Relaxed surfaces of La3Nb8O24 (C2/m)

Miller indices refer to the conventional cell with roughly a = 15.9 Å, b = 8.0 Å, c = 9.0 Å, beta = 116.3°. A slab's termination, or an adsorbate's site, needn't be the most stable one. Unless it was free, the lattice is the bulk crystal's, which may come from another functional.

A (40-1) slab with O added as an adsorbate (La6Nb16O49), relaxed in RPBE with the first 40 atoms held:
71
Lattice="7.9232 0 0 3.9616 16.1139 0 0 0 23.6573" pbc="T T F"
O 1.757 6.273 6.491
O 6.167 6.273 6.491
O 6.172 9.851 6.49
O 9.675 9.851 6.49
La 7.923 8.056 6.736
Nb 2.007 5.873 8.209
Nb 5.917 5.873 8.209
Nb 5.922 10.242 8.21
Nb 9.924 10.242 8.21
O 2.05 3.946 8.292
O 5.873 3.946 8.292
O 5.909 12.176 8.306
O 9.937 12.176 8.306
O 2.014 0.011 8.435
O 5.91 0.011 8.435
O 7.923 2.006 8.376
O 3.962 14.167 8.362
O 3.962 1.883 8.52
O 7.923 14.214 8.5
O 7.923 6.06 8.644
O 3.962 6.242 8.607
O 6.212 8.064 8.639
O 9.634 8.064 8.639
O 3.962 9.893 8.609
O 7.923 10.056 8.646
Nb 1.942 1.993 8.721
Nb 5.981 1.993 8.721
Nb 5.898 14.125 8.718
Nb 9.948 14.125 8.718
La 3.962 0.004 10.549
O 1.983 6.281 10.547
O 5.94 6.281 10.547
La 7.923 8.063 10.488
O 6.013 14.221 10.547
O 9.834 14.221 10.547
O 2.051 1.902 10.551
O 5.872 1.902 10.551
La 3.962 8.06 10.61
O 5.945 9.841 10.551
O 9.901 9.841 10.551
O 5.523 0.017 12.41
Nb 1.958 6.028 12.359
Nb 5.934 6.036 12.355
Nb 5.955 10.133 12.356
O 6.36 16.072 12.427
O 7.925 1.69 12.613
O 3.977 5.939 12.572
O 7.926 6.082 12.581
O 5.898 7.943 12.63
O 4.045 9.824 12.578
O 7.835 9.872 12.587
O 10.072 12.103 12.65
O 3.986 14.419 12.592
O 3.955 2.107 12.653
Nb 1.995 2.182 12.732
Nb 5.992 2.168 12.71
O 2.059 7.887 12.658
O 5.841 12.049 12.696
Nb 9.942 13.925 12.66
Nb 5.946 13.968 12.698
O 7.935 13.982 12.655
O 6.074 4.031 12.796
Nb 9.934 10.061 12.772
O 1.858 4.028 12.853
La 3.958 16.089 14.336
La 7.961 16.086 14.275
O 1.951 1.539 14.508
O 5.981 1.56 14.506
O 9.867 10.027 14.509
O 5.912 14.512 14.499
O 9.961 14.549 14.475

A (40-1) slab with Cl added as an adsorbate (ClLa6Nb16O48), relaxed in RPBE with the first 40 atoms held:
71
Lattice="7.9232 0 0 3.9616 16.1139 0 0 0 23.6573" pbc="T T F"
O 1.757 6.273 6.491
O 6.167 6.273 6.491
O 6.172 9.851 6.49
O 9.675 9.851 6.49
La 7.923 8.056 6.736
Nb 2.007 5.873 8.209
Nb 5.917 5.873 8.209
Nb 5.922 10.242 8.21
Nb 9.924 10.242 8.21
O 2.05 3.946 8.292
O 5.873 3.946 8.292
O 5.909 12.176 8.306
O 9.937 12.176 8.306
O 2.014 0.011 8.435
O 5.91 0.011 8.435
O 7.923 2.006 8.376
O 3.962 14.167 8.362
O 3.962 1.883 8.52
O 7.923 14.214 8.5
O 7.923 6.06 8.644
O 3.962 6.242 8.607
O 6.212 8.064 8.639
O 9.634 8.064 8.639
O 3.962 9.893 8.609
O 7.923 10.056 8.646
Nb 1.942 1.993 8.721
Nb 5.981 1.993 8.721
Nb 5.898 14.125 8.718
Nb 9.948 14.125 8.718
La 3.962 0.004 10.549
O 1.983 6.281 10.547
O 5.94 6.281 10.547
La 7.923 8.063 10.488
O 6.013 14.221 10.547
O 9.834 14.221 10.547
O 2.051 1.902 10.551
O 5.872 1.902 10.551
La 3.962 8.06 10.61
O 5.945 9.841 10.551
O 9.901 9.841 10.551
O 2.402 0.005 12.42
O 5.526 0.008 12.417
Nb 1.97 6.018 12.363
Nb 5.952 6.013 12.362
Nb 5.944 10.104 12.367
Nb 9.902 10.106 12.366
O 3.962 2.146 12.642
O 3.963 6.086 12.598
O 7.924 6.176 12.608
O 2.017 8.062 12.596
O 5.909 8.06 12.596
O 3.963 9.972 12.582
O 7.925 10.017 12.63
O 7.925 13.985 12.636
O 7.926 1.803 12.658
Nb 5.991 2.143 12.731
Nb 1.984 2.152 12.735
O 1.889 4.093 12.738
O 6.041 4.088 12.732
O 5.864 12.031 12.742
O 9.991 12.035 12.739
Nb 5.941 13.971 12.734
Nb 9.948 13.975 12.731
O 3.965 14.315 12.653
La 3.972 0.005 14.322
O 1.994 1.585 14.514
O 5.936 1.583 14.51
O 5.955 14.537 14.512
O 9.899 14.539 14.508
La 0.013 0.006 14.725
Cl 0.005 0.008 17.366
